Relaxed crystal structures

PbI2 (P3m1), relaxed in r2SCAN+rVV10:
{"group": "P3m1", "cell": {"a": 4.56, "c": 21.18}, "sites": [["Pb", "1a", 0, 0, 0], ["Pb", "1a", 0, 0, 0.3329], ["Pb", "1b", "1/3", "2/3", 0.6665], ["I", "1a", 0, 0, 0.5776], ["I", "1b", "1/3", "2/3", 0.244], ["I", "1b", "1/3", "2/3", 0.9112], ["I", "1c", "2/3", "1/3", 0.0889], ["I", "1c", "2/3", "1/3", 0.4217], ["I", "1c", "2/3", "1/3", 0.7553]]}

Pb3I2Cl4 (P-3m1), relaxed in r2SCAN+rVV10:
{"group": "P-3m1", "cell": {"a": 4.769, "c": 15.265}, "sites": [["Pb", "1a", 0, 0, 0], ["Pb", "2d", "1/3", "2/3", 0.2772], ["Cl", "2d", "1/3", "2/3", 0.0725], ["Cl", "2c", 0, 0, 0.2045], ["I", "2d", "1/3", "2/3", 0.607]]}

Pb3I2Br4 (P-3m1), relaxed in r2SCAN+rVV10:
{"group": "P-3m1", "cell": {"a": 4.486, "c": 19.37}, "sites": [["Pb", "1a", 0, 0, 0], ["Pb", "2d", "1/3", "2/3", 0.3132], ["Br", "2d", "1/3", "2/3", 0.0831], ["Br", "2c", 0, 0, 0.2308], ["I", "2d", "1/3", "2/3", 0.587]]}

PbICl (C2/m), relaxed in r2SCAN+rVV10:
{"group": "C2/m", "cell": {"a": 12.054, "b": 4.381, "c": 8.498, "beta": 121.31}, "sites": [["Pb", "4i", 0.3164, 0, 0.7748], ["Cl", "4i", 0.3338, 0, 0.437], ["I", "4i", 0.0795, 0, 0.8573]]}

Pb3I2Cl4 (R-3m), relaxed in r2SCAN+rVV10:
{"group": "R-3m", "cell": {"a": 4.767, "c": 45.667}, "sites": [["Pb", "3a", 0, 0, 0], ["Pb", "6c", 0, 0, 0.4261], ["Cl", "6c", 0, 0, 0.3576], ["Cl", "6c", 0, 0, 0.0684], ["I", "6c", 0, 0, 0.2018]]}

Pb2GeI2Cl4 (I4/mmm), relaxed in r2SCAN+rVV10:
{"group": "I4/mmm", "cell": {"a": 4.646, "c": 23.325}, "sites": [["Pb", "4e", 0, 0, 0.3516], ["Ge", "2a", 0, 0, 0], ["I", "4e", 0, 0, 0.199], ["Cl", "8g", 0, 0.5, 0.0695]]}

Pb2SnI2Cl4 (R-3m), relaxed in r2SCAN+rVV10:
{"group": "R-3m", "cell": {"a": 4.727, "c": 45.859}, "sites": [["Sn", "3a", 0, 0, 0], ["Pb", "6c", 0, 0, 0.4256], ["Cl", "6c", 0, 0, 0.3568], ["Cl", "6c", 0, 0, 0.0676], ["I", "6c", 0, 0, 0.2019]]}

PbBr2 (C2/m), relaxed in r2SCAN+rVV10:
{"group": "C2/m", "cell": {"a": 12.081, "b": 4.403, "c": 8.28, "beta": 119.33}, "sites": [["Pb", "4i", 0.3081, 0, 0.7974], ["Br", "4i", 0.3429, 0, 0.4376], ["Br", "4i", 0.0934, 0, 0.8807]]}

PbICl (R-3m), relaxed in r2SCAN+rVV10:
{"group": "R-3m", "cell": {"a": 4.653, "c": 34.265}, "sites": [["Pb", "6c", 0, 0, 0.3987], ["Cl", "6c", 0, 0, 0.3025], ["I", "6c", 0, 0, 0.1191]]}
